Relaxed structures from a DFT study of F on O's site in ZrO2 (P21/c); on the O site with 3 Zr at a mean 2.09 Å

They can include metastable forms, forms that only their symmetry keeps from distorting, and reference structures, such as a clean host or a free molecule. Many lattices were held, and may come from another functional. Learned potentials proposed many of the starting structures, and made any amorphous part.

A supercell with the defect (1 F, 95 O and 48 Zr atoms, net moment 1 μB), relaxed in HSE06:
144
Lattice="-4.2917 -10.4497 -5.2508 4.2917 -10.4497 5.2508 -11.1685 5.2249 5.2802" pbc="T T T"
Zr -3.376 -10.227 -3.724
O -4.96 -9.11 -2.742
O -4.508 -11.807 -2.504
O -4.488 -6.571 -2.5
O -2.622 -14.782 -1.835
O -2.659 -9.592 -1.805
O -7.774 -9.544 -1.806
O -2.614 -4.323 -1.832
Zr -6.064 -10.677 -1.533
Zr -6.055 -5.448 -1.525
Zr -3.815 -13.29 -1.096
Zr -3.792 -8.06 -1.107
Zr -8.975 -8.039 -1.077
O -2.108 -17.387 -0.784
O -7.255 -12.169 -0.782
O -2.116 -12.185 -0.774
O -12.422 -6.939 -0.766
O -2.101 -6.949 -0.788
O -7.256 -6.927 -0.748
O -0.232 -19.629 -0.123
O -5.386 -14.405 -0.117
O -0.222 -14.407 -0.126
O -10.515 -9.178 -0.099
O -5.395 -9.167 -0.106
O -0.23 -9.183 -0.084
O -5.365 -3.965 -0.118
O -0.226 -3.953 -0.125
O -10.575 -3.928 -0.126
O -4.928 -11.711 0.127
O -10.096 -6.47 0.131
O -4.915 -6.503 0.131
O -3.05 -13.971 0.797
O -8.198 -8.694 0.843
O -3.06 -8.734 0.805
O -13.359 -3.519 0.822
O -8.155 -3.54 0.753
O -3.05 -3.51 0.804
Zr -1.334 -18.072 1.104
Zr -1.333 -12.855 1.102
Zr -6.486 -12.843 1.116
Zr -6.419 -7.711 1.062
Zr -11.645 -7.608 1.124
Zr -1.336 -7.624 1.11
Zr -11.608 -2.397 1.132
Zr -6.509 -2.402 1.099
Zr -1.334 -2.391 1.101
Zr -4.244 -15.46 1.532
Zr 0.927 -15.454 1.524
Zr -4.219 -10.254 1.544
Zr 0.909 -10.226 1.528
Zr -4.247 -4.999 1.531
Zr 0.906 -5.002 1.523
Zr -4.253 0.222 1.541
Zr -9.398 -10.228 1.555
Zr -9.549 -4.876 1.564
O -2.538 -16.589 1.849
O -2.521 -11.352 1.845
O -7.681 -11.339 1.845
F -7.712 -6.098 1.793
O -2.553 -6.129 1.845
O -2.543 -0.899 1.847
O -12.846 -6.133 1.869
O -7.685 -0.897 1.852
O -5.805 -14.34 2.512
O -0.651 -14.338 2.504
O -10.964 -9.108 2.526
O -5.79 -9.129 2.509
O -0.66 -9.109 2.522
O -5.837 -3.9 2.522
O -0.665 -3.892 2.502
O -5.814 1.346 2.519
O -11.139 -3.899 2.615
O -5.458 -6.577 2.738
O -5.349 -17.021 2.758
O -10.509 -11.784 2.777
O -5.351 -11.803 2.754
O -0.195 -11.796 2.754
O -10.509 -6.573 2.769
O -0.213 -6.572 2.753
O -10.498 -1.311 2.781
O -5.355 -1.346 2.77
O -8.632 -14.778 3.443
O -3.467 -14.779 3.405
O -8.632 -9.555 3.441
O -3.476 -9.559 3.437
O 1.678 -9.548 3.414
O -8.643 -4.341 3.412
O -3.5 -4.335 3.429
O -8.625 0.903 3.433
Zr -6.919 -15.902 3.748
Zr -6.923 -10.684 3.749
Zr -1.754 -10.672 3.742
Zr -1.775 -5.449 3.731
Zr -6.925 -0.223 3.744
Zr -12.075 -10.671 3.759
Zr -12.076 -5.458 3.772
Zr -6.901 -5.394 3.808
Zr -12.072 -0.224 3.751
Zr -9.822 -13.281 4.192
Zr -4.659 -13.29 4.16
Zr 0.481 -13.283 4.154
Zr -9.83 -8.053 4.166
Zr -4.68 -8.065 4.162
Zr 0.478 -8.06 4.16
Zr -9.84 -2.831 4.168
Zr -4.669 -2.82 4.167
Zr -9.829 2.391 4.174
O -8.104 -6.925 4.436
O -8.117 -12.158 4.484
O -2.956 -12.164 4.457
O 2.188 -12.161 4.464
O -2.982 -6.936 4.466
O -8.119 -1.714 4.484
O -6.243 -9.172 5.137
O -1.091 -9.178 5.144
O -6.243 -3.953 5.156
O -10.941 -11.72 5.406
O -5.762 -11.71 5.38
O -0.631 -11.716 5.384
O -10.939 -6.501 5.406
O -5.784 -6.478 5.394
O -0.645 -6.497 5.377
O -10.944 -1.272 5.407
O -5.789 -1.271 5.4
O -10.942 3.956 5.403
O -3.915 -8.729 6.05
O 1.241 -8.741 6.048
O -9.059 -8.718 6.061
O -9.05 -3.523 6.055
O -3.913 -3.502 6.062
O -9.061 1.707 6.066
Zr -7.351 -7.614 6.369
Zr -2.204 -7.619 6.363
Zr -7.362 -2.381 6.384
Zr -5.105 -10.232 6.795
Zr -5.097 -4.998 6.817
O -8.537 -11.33 7.114
O -8.541 -6.119 7.102
O -3.395 -6.125 7.106
O -8.557 -0.904 7.119
O -6.669 -9.094 7.77
O -6.668 -3.874 7.782
O -6.216 -6.562 8.023
Zr -7.781 -5.445 9.004
